Relaxed crystal structures

SiSe2 (P21/c), relaxed in HSE06+D3:
{"group": "P2_1/c", "cell": {"a": 6.191, "b": 16.482, "c": 6.102, "beta": 101.11}, "sites": [["Si", "4e", 0.1276, 0.0647, 0.1263], ["Si", "4e", 0.3776, 0.1955, 0.3742], ["Se", "4e", 0.0095, 0.0511, 0.752], ["Se", "4e", -0.0088, 0.6834, 0.2478], ["Se", "4e", 0.5083, 0.1884, 0.7484], ["Se", "4e", 0.4964, 0.0761, 0.2525]]}

SnS2 (P-3m1), relaxed in HSE06+D3:
{"group": "P-3m1", "cell": {"a": 3.629, "c": 5.73}, "sites": [["Sn", "1a", 0, 0, 0], ["S", "2d", "1/3", "2/3", 0.2526]]}

SiS2 (P-3m1), relaxed in HSE06+D3:
{"group": "P-3m1", "cell": {"a": 3.243, "c": 5.655}, "sites": [["Si", "1a", 0, 0, 0], ["S", "2d", "1/3", "2/3", 0.2303]]}

SiSe2 (P-3m1), relaxed in HSE06+D3:
{"group": "P-3m1", "cell": {"a": 3.435, "c": 5.911}, "sites": [["Si", "1a", 0, 0, 0], ["Se", "2d", "1/3", "2/3", 0.2385]]}

SnS2 (P21/c), relaxed in HSE06+D3:
{"group": "P2_1/c", "cell": {"a": 5.893, "b": 17.714, "c": 6.183, "beta": 97.57}, "sites": [["Sn", "4e", 0.1351, 0.0651, 0.147], ["Sn", "4e", 0.4155, 0.1939, 0.44], ["S", "4e", 0.0223, 0.054, 0.7599], ["S", "4e", -0.0174, 0.6828, 0.2096], ["S", "4e", 0.5393, 0.1859, 0.8217], ["S", "4e", 0.5328, 0.077, 0.2922]]}

SnSe2 (P21/c), relaxed in HSE06+D3:
{"group": "P2_1/c", "cell": {"a": 6.241, "b": 17.734, "c": 6.553, "beta": 101.02}, "sites": [["Sn", "4e", 0.1438, 0.0656, 0.1487], ["Sn", "4e", 0.4213, 0.1968, 0.455], ["Se", "4e", 0.0263, 0.0565, 0.7563], ["Se", "4e", -0.0178, 0.6872, 0.2061], ["Se", "4e", 0.549, 0.1777, 0.8399], ["Se", "4e", 0.5481, 0.0769, 0.3015]]}

SiS2 (P21/c), relaxed in HSE06+D3:
{"group": "P2_1/c", "cell": {"a": 5.987, "b": 15.772, "c": 5.82, "beta": 102.51}, "sites": [["Si", "4e", 0.1269, 0.0643, 0.1263], ["Si", "4e", 0.377, 0.1949, 0.3699], ["S", "4e", 0.0074, 0.0486, 0.7579], ["S", "4e", -0.0181, 0.6812, 0.2524], ["S", "4e", 0.5053, 0.1934, 0.7409], ["S", "4e", 0.4857, 0.0773, 0.2523]]}

SnSe2 (P-3m1), relaxed in HSE06+D3:
{"group": "P-3m1", "cell": {"a": 3.784, "c": 5.962}, "sites": [["Sn", "1a", 0, 0, 0], ["Se", "2d", "1/3", "2/3", 0.2619]]}
